Relaxed surfaces of Sc2CuAl3 (P63/mmc)

Miller indices refer to the conventional cell with roughly a = 5.3 Å, c = 8.3 Å. A slab's termination, or an adsorbate's site, needn't be the most stable one. Unless it was free, the lattice is the bulk crystal's, which may come from another functional.

A (11-22) slab (30 Al, 10 Cu and 20 Sc atoms, net moment 4.6 μB), relaxed in r2SCAN:
60
Lattice="9.2275 0 0 0 9.8683 0 0 0 26.1111" pbc="T T F"
Al 1.524 5.297 7.643
Sc 7.654 1.495 8.323
Sc 6.185 6.495 8.29
Al 3.835 4.52 8.497
Al 8.506 4.471 8.525
Al 5.267 9.442 8.52
Al 0.812 9.47 8.547
Cu 0.031 6.907 8.766
Cu 4.688 1.973 8.886
Sc 1.555 2.45 8.857
Sc 3.076 7.395 8.853
Al 6.18 3.816 9.627
Al 7.683 8.718 9.626
Sc 3.064 0.128 10.527
Sc 1.568 5.057 10.608
Cu 9.169 0.617 10.836
Al 3.816 3.132 10.847
Al 8.457 3.078 10.774
Cu 4.645 5.57 10.779
Al 5.401 8.019 10.77
Al 0.794 8.06 10.835
Sc 6.156 1.032 11.08
Sc 7.694 5.998 11.061
Al 1.539 2.363 11.933
Al 3.079 7.307 11.938
Sc 6.132 3.637 12.721
Sc 7.699 8.561 12.775
Al 3.825 1.647 13.061
Al 8.444 1.647 13.06
Cu 0 4.116 13.056
Al 0.783 6.585 13.052
Al 5.403 6.585 13.05
Cu 4.614 9.05 13.056
Sc 1.528 9.539 13.336
Sc 3.096 4.595 13.39
Al 6.149 0.925 14.173
Al 7.689 5.869 14.178
Sc 3.071 7.2 15.032
Sc 1.534 2.234 15.05
Al 3.826 0.213 15.341
Al 8.434 0.172 15.276
Cu 4.583 2.662 15.332
Al 5.411 5.1 15.264
Al 0.77 5.154 15.337
Cu 0.058 7.615 15.275
Sc 7.66 3.175 15.503
Sc 6.163 8.104 15.585
Al 3.048 4.416 16.484
Al 1.544 9.382 16.485
Cu 4.539 6.259 17.225
Sc 6.152 0.837 17.258
Cu 9.197 1.325 17.345
Sc 7.672 5.782 17.254
Al 5.392 3.712 17.614
Al 0.721 3.761 17.586
Al 8.416 8.631 17.565
Al 3.961 8.658 17.591
Sc 3.042 1.737 17.821
Sc 1.574 6.737 17.788
Al 7.704 2.935 18.468

A (10-10) slab (18 Al, 6 Cu and 12 Sc atoms, net moment 2.4 μB), relaxed in r2SCAN:
36
Lattice="5.3275 0 0 0 8.3066 0 0 0 27.2261" pbc="T T F"
Al 2.664 6.23 7.341
Sc 0 4.678 7.522
Sc 0 7.782 7.522
Al 1.281 2.077 8.253
Al 4.046 2.077 8.253
Cu 2.664 0.032 8.994
Cu 2.664 4.122 8.994
Al 1.334 6.23 9.711
Al 3.993 6.23 9.711
Sc 0 0.537 10.57
Al 2.664 2.077 10.559
Sc 0 3.616 10.57
Al 0 6.23 12.046
Sc 2.664 4.716 12.083
Sc 2.664 7.744 12.083
Al 1.345 2.077 12.85
Al 3.982 2.077 12.85
Cu 0 0 13.613
Cu 0 4.153 13.613
Al 1.345 6.23 14.376
Al 3.982 6.23 14.376
Sc 2.664 0.562 15.144
Sc 2.664 3.591 15.144
Al 0 2.077 15.181
Sc 0 4.69 16.656
Al 2.664 6.23 16.667
Sc 0 7.77 16.656
Al 1.334 2.077 17.515
Al 3.993 2.077 17.515
Cu 2.664 4.185 18.232
Cu 2.664 8.275 18.232
Al 1.281 6.23 18.973
Al 4.046 6.23 18.973
Sc 0 0.525 19.704
Sc 0 3.629 19.704
Al 2.664 2.077 19.886

A (10-12) slab (24 Al, 8 Cu and 16 Sc atoms, net moment 3.5 μB), relaxed in r2SCAN:
48
Lattice="5.3275 0 0 0 12.4156 0 0 0 27.0386" pbc="T T F"
Sc 0 2.935 7.622
Al 1.356 0.267 7.866
Al 3.972 0.267 7.866
Sc 2.664 9.816 8.294
Al 0 5.864 8.365
Cu 2.664 2.092 9.013
Cu 0 8.232 9.057
Al 0 10.846 9.296
Sc 2.664 6.756 9.465
Al 1.321 4.101 9.918
Al 4.006 4.101 9.918
Sc 0 1.368 10.324
Sc 2.664 11.843 10.527
Al 1.348 9.171 10.944
Al 3.979 9.171 10.944
Sc 0 6.408 11.326
Al 2.664 2.383 11.508
Cu 2.664 4.929 11.957
Cu 0 11.123 11.955
Al 2.664 7.458 12.482
Sc 0 3.381 12.619
Al 1.339 0.656 13.008
Al 3.988 0.656 13.008
Sc 2.664 10.35 13.421
Sc 0 8.451 13.618
Al 1.324 5.73 14.03
Al 4.003 5.73 14.03
Sc 2.664 3.005 14.42
Al 0 11.343 14.556
Cu 0 1.456 15.081
Cu 2.664 7.678 15.083
Al 0 4.002 15.531
Sc 2.664 12.393 15.712
Al 1.316 9.63 16.095
Al 4.012 9.63 16.095
Sc 0 6.958 16.511
Sc 2.664 5.017 16.715
Al 1.342 2.285 17.121
Al 3.985 2.285 17.121
Sc 0 12.045 17.574
Al 2.664 7.955 17.742
Cu 0 4.293 18.026
Cu 2.664 10.569 17.981
Al 2.664 0.522 18.674
Sc 0 8.985 18.744
Al 1.308 6.118 19.173
Al 4.019 6.118 19.173
Sc 2.664 3.451 19.417

A (10-14) slab (36 Al, 12 Cu and 24 Sc atoms, net moment 6.1 μB), relaxed in r2SCAN:
72
Lattice="5.3275 0 0 0 20.2383 0 0 0 26.884" pbc="T T F"
Al 0 19.746 7.665
Sc 0 14.687 8.127
Al 1.323 17.583 8.431
Al 4.005 17.583 8.431
Sc 2.664 3.249 8.575
Sc 2.664 20.187 8.835
Cu 0 1.591 8.854
Al 1.352 6.112 8.999
Al 3.975 6.112 8.999
Cu 0 11.683 8.987
Sc 0 8.781 9.435
Al 2.664 15.49 9.36
Sc 2.664 10.714 9.703
Al 0 3.957 9.854
Al 1.341 13.381 10.346
Al 3.987 13.381 10.346
Cu 2.664 7.695 10.48
Sc 0 19.342 10.548
Sc 0 16.079 10.705
Cu 2.664 17.72 10.673
Al 1.351 1.858 10.924
Al 3.976 1.858 10.924
Sc 2.664 4.559 11.292
Al 0 11.264 11.336
Sc 0 6.453 11.671
Al 2.664 19.987 11.896
Al 1.329 9.166 12.11
Al 3.999 9.166 12.11
Sc 2.664 15.163 12.396
Cu 0 3.42 12.456
Sc 2.664 11.904 12.59
Cu 0 13.515 12.571
Al 1.322 17.863 12.865
Al 4.005 17.863 12.865
Al 2.664 7.069 13.081
Sc 0 0.365 13.276
Sc 2.664 2.246 13.608
Al 0 15.781 13.803
Al 1.341 4.986 14.019
Al 3.986 4.986 14.019
Cu 2.664 9.334 14.313
Sc 0 10.946 14.294
Cu 2.664 19.43 14.428
Sc 0 7.687 14.488
Al 1.335 13.684 14.774
Al 3.992 13.684 14.774
Al 0 2.863 14.988
Sc 2.664 16.397 15.213
Al 2.664 11.586 15.548
Sc 0 18.291 15.591
Al 1.313 0.754 15.96
Al 4.015 0.754 15.96
Cu 0 5.13 16.211
Sc 2.664 6.771 16.179
Sc 2.664 3.508 16.336
Cu 0 15.155 16.404
Al 1.323 9.469 16.538
Al 4.004 9.469 16.538
Al 2.664 18.893 17.03
Sc 0 12.136 17.181
Sc 2.664 14.069 17.449
Al 0 7.359 17.524
Cu 2.664 11.167 17.897
Al 1.312 16.738 17.885
Al 4.016 16.738 17.885
Cu 2.664 1.02 18.03
Sc 0 2.663 18.049
Sc 0 19.6 18.309
Al 1.341 5.266 18.453
Al 3.987 5.266 18.453
Sc 2.664 8.162 18.757
Al 2.664 3.104 19.219

A (20-21) slab (30 Al, 10 Cu and 20 Sc atoms, net moment 6.4 μB), relaxed in r2SCAN with the first 20 atoms held:
60
Lattice="5.3275 0 0 2.6638 17.242 0 0 0 25.4957" pbc="T T F"
Cu 5.328 16.007 10.784
Al 2.664 5.183 10.958
Sc 2.664 11.062 11.007
Al 3.986 13.799 10.975
Al 6.669 13.799 10.975
Sc 5.328 6.649 11.377
Cu 2.664 2.767 11.896
Sc 2.664 16.128 12.414
Al 2.664 0.352 12.833
Al 4.005 8.977 12.816
Al 6.65 8.977 12.816
Sc 5.328 11.714 12.784
Cu 2.664 6.769 13.007
Sc 5.328 1.824 13.23
Al 1.322 4.561 13.198
Al 4.005 4.561 13.198
Al 2.664 13.186 13.181
Sc 5.328 14.653 13.6
Cu 2.664 10.771 14.118
Sc 5.328 6.889 14.636
Cu 5.328 3.897 8.05
Sc 5.328 17.236 8.103
Al 5.328 1.463 8.239
Al 3.991 10.135 8.396
Al 6.664 10.135 8.396
Sc 2.664 12.845 8.403
Al 5.328 14.403 8.65
Al 1.341 5.864 8.691
Al 3.986 5.864 8.691
Sc 2.664 3.084 8.77
Cu 5.328 7.997 8.877
Sc 2.664 15.865 9.231
Cu 5.328 12.009 9.64
Sc 2.664 8.062 10.158
Al 1.321 0.969 10.574
Al 4.007 0.969 10.574
Sc 5.328 3.661 10.577
Al 5.328 9.67 10.661
Sc 2.664 2.48 14.991
Al 2.664 8.372 15.076
Al 3.998 16.982 15.086
Al 6.658 16.982 15.086
Cu 2.664 14.769 15.23
Al 5.328 3.867 15.358
Al 4.008 12.552 15.44
Al 6.647 12.552 15.44
Sc 5.328 9.859 15.5
Sc 2.664 5.457 15.822
Cu 5.328 1.526 16.389
Sc 5.328 14.927 16.794
Cu 5.328 5.542 17.141
Sc 2.664 10.479 17.224
Al 1.331 7.693 17.261
Al 3.997 7.693 17.261
Al 2.664 16.357 17.396
Sc 2.664 0.697 17.634
Al 1.34 3.397 17.619
Al 3.988 3.397 17.619
Al 5.328 12.035 17.739
Sc 2.664 13.492 17.907

A (11-22) slab (30 Al, 10 Cu and 20 Sc atoms, net moment 3.9 μB), relaxed in r2SCAN with the first 22 atoms held:
60
Lattice="9.2275 0 0 0 9.8683 0 0 0 25.2879" pbc="T T F"
Cu 0 0.62 10.813
Al 3.839 3.082 10.822
Al 8.453 3.092 10.805
Cu 4.614 5.554 10.813
Al 0.775 8.016 10.822
Al 5.388 8.026 10.805
Sc 6.152 1.084 11.111
Sc 7.69 6.019 11.111
Al 1.549 2.368 11.934
Al 3.064 7.302 11.934
Sc 6.152 3.652 12.758
Sc 7.69 8.586 12.758
Al 3.839 1.654 13.047
Al 0.775 6.588 13.047
Al 8.453 1.644 13.064
Cu 0 4.116 13.056
Al 5.388 6.578 13.064
Cu 4.614 9.05 13.056
Sc 3.076 4.58 13.353
Sc 1.538 9.515 13.353
Al 6.163 0.93 14.177
Al 7.678 5.864 14.177
Al 3.107 0.395 7.654
Al 1.507 5.329 7.654
Sc 7.634 1.527 8.321
Sc 6.208 6.461 8.321
Al 3.828 4.544 8.509
Al 0.786 9.478 8.509
Al 8.495 4.482 8.551
Al 5.346 9.417 8.551
Cu 4.602 1.984 8.767
Sc 1.515 2.486 8.831
Cu 0.012 6.918 8.767
Sc 3.099 7.42 8.831
Al 6.159 3.799 9.642
Al 7.683 8.733 9.642
Sc 3.04 0.113 10.591
Sc 1.574 5.047 10.591
Sc 1.544 2.245 15.041
Sc 3.07 7.179 15.041
Al 3.851 0.2 15.337
Al 8.441 0.154 15.263
Cu 4.566 2.662 15.303
Al 0.762 5.134 15.337
Al 5.4 5.088 15.263
Cu 0.047 7.596 15.303
Sc 7.679 3.172 15.578
Sc 6.163 8.106 15.578
Al 3.032 4.409 16.483
Al 1.582 9.343 16.483
Sc 6.184 0.891 17.231
Cu 0.082 1.32 17.228
Sc 7.657 5.825 17.231
Cu 4.532 6.254 17.228
Al 0.624 3.72 17.593
Al 5.4 3.721 17.58
Al 3.99 8.654 17.593
Al 8.442 8.655 17.58
Sc 3.06 1.754 17.801
Sc 1.554 6.688 17.801

A (10-11) slab (18 Al, 6 Cu and 12 Sc atoms, net moment 3.9 μB), relaxed in r2SCAN with the first 12 atoms held:
36
Lattice="5.3275 0 0 2.6638 9.502 0 0 0 26.3279" pbc="T T F"
Al 2.664 3.958 11.542
Sc 2.664 6.997 11.483
Cu 2.664 1.391 11.888
Al 5.328 8.325 12.234
Sc 5.328 5.286 12.292
Sc 5.328 0.161 12.964
Al 1.322 2.83 13.573
Al 4.005 2.83 13.573
Cu 2.664 5.021 13.904
Al 4.005 7.213 14.236
Al 6.65 7.213 14.236
Sc 2.664 0.379 14.845
Al 5.328 6.177 7.536
Sc 5.328 9.06 7.527
Al 5.328 1.051 8.024
Cu 5.328 3.558 8.24
Sc 2.664 7.389 8.234
Sc 2.664 2.418 8.884
Al 3.986 5.127 9.59
Al 6.669 5.127 9.59
Cu 5.328 7.275 9.935
Al 3.982 9.461 10.156
Al 6.673 9.461 10.156
Sc 5.328 2.589 10.808
Al 5.328 1.654 15.544
Sc 5.328 4.757 15.523
Cu 2.664 8.645 15.916
Al 2.664 6.1 16.28
Sc 2.664 3.064 16.384
Sc 5.328 7.507 17.041
Al 1.34 0.623 17.669
Al 3.988 0.623 17.669
Cu 5.328 2.901 17.657
Al 4 4.993 18.272
Al 6.655 4.993 18.272
Sc 2.664 7.693 18.738

A (20-21) slab (30 Al, 10 Cu and 20 Sc atoms, net moment 5.2 μB), relaxed in r2SCAN with the first 23 atoms held:
60
Lattice="5.3275 0 0 2.6638 17.242 0 0 0 25.6433" pbc="T T F"
Cu 2.664 10.771 11.007
Sc 5.328 6.889 11.525
Sc 2.664 2.476 11.896
Al 2.664 8.355 11.944
Al 4.005 16.981 11.928
Al 6.65 16.981 11.928
Cu 2.664 14.773 12.118
Al 5.328 3.948 12.293
Sc 5.328 9.828 12.341
Al 4.005 12.565 12.309
Al 6.65 12.565 12.309
Sc 2.664 5.414 12.712
Cu 5.328 1.533 13.23
Sc 5.328 14.893 13.748
Sc 2.664 10.48 14.118
Al 1.342 7.743 14.15
Al 3.986 7.743 14.15
Al 2.664 16.359 14.167
Cu 5.328 5.535 14.341
Al 1.342 3.326 14.532
Al 3.986 3.326 14.532
Al 5.328 11.952 14.515
Sc 2.664 0.589 14.564
Al 1.324 0.92 7.516
Al 4.003 0.92 7.516
Sc 5.328 3.646 7.481
Al 5.328 9.679 7.541
Al 2.664 5.188 7.731
Sc 2.664 10.976 7.944
Al 3.991 13.819 7.854
Al 6.664 13.819 7.854
Cu 5.328 15.985 7.97
Sc 5.328 6.694 8.21
Cu 2.664 2.759 8.784
Sc 2.664 16.082 9.297
Sc 5.328 11.662 9.64
Al 4.007 8.939 9.697
Al 6.648 8.939 9.697
Al 2.664 0.413 9.765
Cu 2.664 6.755 9.947
Al 1.326 4.584 10.01
Al 4.001 4.584 10.01
Al 2.664 13.155 10.04
Sc 5.328 1.829 10.125
Sc 5.328 14.64 10.467
Sc 2.664 13.467 14.925
Cu 5.328 9.557 15.496
Sc 2.664 5.676 15.882
Sc 5.328 1.248 16.355
Al 4.005 15.715 16.431
Al 6.65 15.715 16.431
Al 5.328 7.146 16.476
Cu 5.328 13.528 16.497
Sc 2.664 8.672 16.722
Al 3.958 11.353 16.757
Al 6.697 11.353 16.757
Al 2.664 2.859 16.88
Sc 5.328 4.314 17.004
Cu 2.664 0.434 17.122
Sc 2.664 13.65 17.938

A (10-13) slab (30 Al, 10 Cu and 20 Sc atoms, net moment 5.5 μB), relaxed in r2SCAN with the first 19 atoms held:
60
Lattice="5.3275 0 0 2.6638 16.1425 0 0 0 26.5671" pbc="T T F"
Al 3.986 13.919 11.206
Al 6.669 13.919 11.206
Sc 2.664 0.535 11.329
Al 5.328 4.534 11.995
Cu 2.664 8.23 12.198
Al 5.328 11.927 12.402
Sc 2.664 15.926 13.067
Al 1.342 2.542 13.19
Al 3.986 2.542 13.19
Sc 2.664 5.309 13.308
Cu 5.328 14.324 13.385
Sc 5.328 7.196 13.463
Al 4.005 9.963 13.58
Al 6.65 9.963 13.58
Sc 2.664 12.721 13.704
Al 2.664 0.578 14.369
Cu 5.328 4.274 14.572
Al 2.664 7.971 14.776
Sc 5.328 11.97 15.441
Al 2.664 3.842 7.822
Cu 2.664 15.845 7.815
Sc 5.328 7.652 8.333
Al 4.018 10.507 8.453
Al 6.637 10.507 8.453
Sc 2.664 13.17 8.601
Sc 5.328 15.088 8.627
Al 1.335 1.73 8.787
Al 3.993 1.73 8.787
Cu 2.664 6.02 8.801
Sc 5.328 4.413 8.938
Al 2.664 8.472 9.538
Cu 5.328 12.233 9.782
Al 2.664 15.926 10.153
Sc 2.664 3.715 10.703
Al 1.312 6.517 10.824
Al 4.015 6.517 10.824
Sc 5.328 9.236 10.91
Cu 5.328 2.149 11.022
Sc 2.664 11.147 11.072
Al 3.989 14.726 15.576
Al 6.666 14.726 15.576
Sc 5.328 1.378 15.674
Cu 2.664 10.387 15.718
Sc 2.664 3.279 15.861
Al 1.351 5.989 15.943
Al 3.977 5.989 15.943
Sc 5.328 8.745 16.019
Al 2.664 12.785 16.874
Cu 2.664 0.31 16.951
Al 5.328 4.036 17.223
Sc 2.664 8.095 17.817
Al 4.008 10.713 17.896
Al 6.647 10.713 17.896
Cu 5.328 6.471 17.978
Sc 5.328 13.576 17.974
Sc 2.664 15.556 18.139
Al 1.355 2.01 18.31
Al 3.973 2.01 18.31
Sc 2.664 4.863 18.427
Al 5.328 8.667 18.926

A (11-20) slab (24 Al, 8 Cu and 16 Sc atoms, net moment 4.1 μB), relaxed in r2SCAN:
48
Lattice="8.3066 0 0 0 9.2275 0 0 0 25.5354" pbc="T T F"
Al 2.077 3.98 7.538
Al 6.23 5.248 7.538
Al 2.077 1.526 8.714
Al 6.23 7.702 8.714
Sc 4.646 3.093 8.8
Sc 7.814 3.093 8.8
Sc 0.492 6.135 8.8
Sc 3.661 6.135 8.8
Cu 0 0 9.105
Cu 4.153 0 9.105
Al 6.23 0.824 10.018
Al 2.077 8.403 10.018
Al 2.077 3.821 10.131
Al 6.23 5.406 10.131
Sc 0.538 1.561 11.429
Sc 3.615 1.561 11.429
Al 6.23 3.078 11.434
Al 2.077 6.15 11.434
Sc 4.691 7.666 11.429
Sc 7.769 7.666 11.429
Cu 0 4.614 11.478
Cu 4.153 4.614 11.478
Al 6.23 0.757 12.718
Al 2.077 8.471 12.718
Al 2.077 3.857 12.817
Al 6.23 5.371 12.817
Cu 0 0 14.057
Cu 4.153 0 14.057
Al 2.077 1.536 14.102
Sc 4.691 3.052 14.106
Sc 7.769 3.052 14.106
Sc 0.538 6.175 14.106
Sc 3.615 6.175 14.106
Al 6.23 7.691 14.102
Al 6.23 0.793 15.405
Al 2.077 8.435 15.405
Al 2.077 3.79 15.518
Al 6.23 5.438 15.518
Cu 0 4.614 16.43
Cu 4.153 4.614 16.43
Sc 0.492 1.521 16.736
Sc 3.661 1.521 16.736
Sc 4.646 7.706 16.736
Sc 7.814 7.706 16.736
Al 6.23 3.088 16.822
Al 2.077 6.14 16.822
Al 6.23 0.634 17.997
Al 2.077 8.593 17.997

A (10-14) slab (36 Al, 12 Cu and 24 Sc atoms, net moment 3.4 μB), relaxed in r2SCAN:
72
Lattice="5.3275 0 0 0 20.2383 0 0 0 25.887" pbc="T T F"
Sc 2.664 18.901 7.603
Al 0 12.458 7.689
Al 1.34 1.564 7.923
Al 3.987 1.564 7.923
Sc 0 7.435 8.107
Sc 0 4.218 8.294
Cu 2.664 5.812 8.386
Al 1.323 10.331 8.517
Al 4.005 10.331 8.517
Cu 2.664 15.97 8.483
Sc 2.664 12.985 8.818
Al 0 19.703 8.849
Sc 0 14.891 9.221
Al 2.664 8.186 9.373
Al 1.316 17.608 9.833
Al 4.011 17.608 9.833
Sc 2.664 3.363 9.904
Sc 2.664 0.075 10.192
Cu 0 1.694 10.158
Cu 0 11.81 10.189
Al 1.31 6.067 10.441
Al 4.017 6.067 10.441
Sc 0 8.769 10.798
Al 2.664 15.465 10.822
Sc 2.664 10.666 11.185
Al 0 3.956 11.349
Al 1.338 13.38 11.659
Al 3.989 13.38 11.659
Sc 0 19.393 11.876
Cu 2.664 7.622 11.968
Cu 2.664 17.727 12.028
Sc 0 16.12 12.086
Al 1.345 1.868 12.339
Al 3.982 1.868 12.339
Al 0 11.26 12.64
Sc 2.664 4.589 12.754
Sc 0 6.437 13.133
Al 2.664 20.005 13.247
Al 1.319 9.158 13.548
Al 4.009 9.158 13.548
Sc 2.664 15.145 13.801
Cu 0 3.404 13.919
Cu 0 13.537 13.859
Sc 2.664 11.872 14.011
Al 1.326 17.885 14.228
Al 4.002 17.885 14.228
Al 2.664 7.07 14.538
Sc 0 0.36 14.702
Sc 2.664 2.257 15.089
Al 0 15.799 15.065
Al 1.354 4.959 15.446
Al 3.974 4.959 15.446
Cu 2.664 9.332 15.729
Sc 0 10.951 15.695
Cu 2.664 19.455 15.698
Sc 0 7.663 15.983
Al 1.348 13.656 16.054
Al 3.98 13.656 16.054
Al 0 2.84 16.514
Sc 2.664 16.373 16.666
Al 2.664 11.562 17.038
Sc 0 18.28 17.069
Al 1.341 0.695 17.37
Al 3.987 0.695 17.37
Cu 0 15.295 17.404
Cu 0 5.214 17.501
Sc 2.664 6.808 17.593
Sc 2.664 3.591 17.78
Al 1.323 9.462 17.964
Al 4.004 9.462 17.964
Al 2.664 18.807 18.198
Sc 0 12.364 18.284

A (20-23) slab (36 Al, 12 Cu and 24 Sc atoms, net moment 9 μB), relaxed in r2SCAN with the first 30 atoms held:
72
Lattice="5.3275 0 0 2.6638 21.6237 0 0 0 26.2105" pbc="T T F"
Cu 2.664 3.429 10.937
Sc 5.328 20.316 10.995
Sc 2.664 13.324 11.175
Al 1.322 5.52 11.671
Al 4.005 5.52 11.671
Al 2.664 16.321 11.684
Cu 2.664 18.908 11.823
Al 1.342 10.673 11.975
Al 3.986 10.673 11.975
Al 2.664 21.495 11.962
Sc 5.328 2.868 12.472
Cu 5.328 12.764 12.709
Sc 5.328 17.5 12.651
Sc 5.328 8.028 12.767
Sc 2.664 1.036 12.947
Al 3.986 14.855 13.443
Al 6.669 14.855 13.443
Al 2.664 4.032 13.456
Cu 2.664 6.62 13.595
Al 2.664 9.207 13.734
Al 4.005 20.008 13.748
Al 6.65 20.008 13.748
Sc 2.664 12.203 14.244
Sc 5.328 5.211 14.424
Cu 5.328 0.475 14.482
Sc 2.664 17.363 14.539
Sc 5.328 10.371 14.719
Al 1.342 2.567 15.216
Al 3.986 2.567 15.216
Al 5.328 13.368 15.229
Sc 5.328 1.397 7.611
Sc 5.328 16.328 7.79
Al 5.328 19.341 8.12
Al 2.664 2.795 8.295
Al 3.974 13.72 8.405
Al 6.681 13.72 8.405
Cu 2.664 0.153 8.464
Sc 2.664 5.671 9.01
Sc 2.664 20.332 9.095
Sc 2.664 10.947 9.265
Cu 2.664 15.698 9.26
Sc 5.328 3.924 9.421
Al 5.328 7.033 9.755
Al 4.01 17.81 9.904
Al 6.645 17.81 9.904
Al 5.328 12.125 10.115
Al 1.327 1.351 10.214
Al 4.001 1.351 10.214
Cu 5.328 9.5 10.236
Sc 5.328 15.169 10.688
Sc 2.664 8.125 10.93
Cu 5.328 15.946 15.369
Al 5.328 18.496 15.425
Al 1.318 7.717 15.522
Al 4.01 7.717 15.522
Sc 5.328 21.594 16.028
Cu 2.664 9.816 16.166
Sc 2.664 5.178 16.34
Sc 2.664 14.576 16.252
Sc 2.664 19.77 16.555
Cu 5.328 3.762 16.953
Al 3.975 11.793 16.99
Al 6.68 11.793 16.99
Al 5.328 1.169 17.09
Al 5.328 6.189 17.3
Al 3.998 17.131 17.292
Al 6.657 17.131 17.292
Sc 5.328 9.198 17.635
Cu 5.328 19.296 17.727
Sc 2.664 2.387 17.928
Al 4.022 21.219 18.734
Al 6.633 21.219 18.734
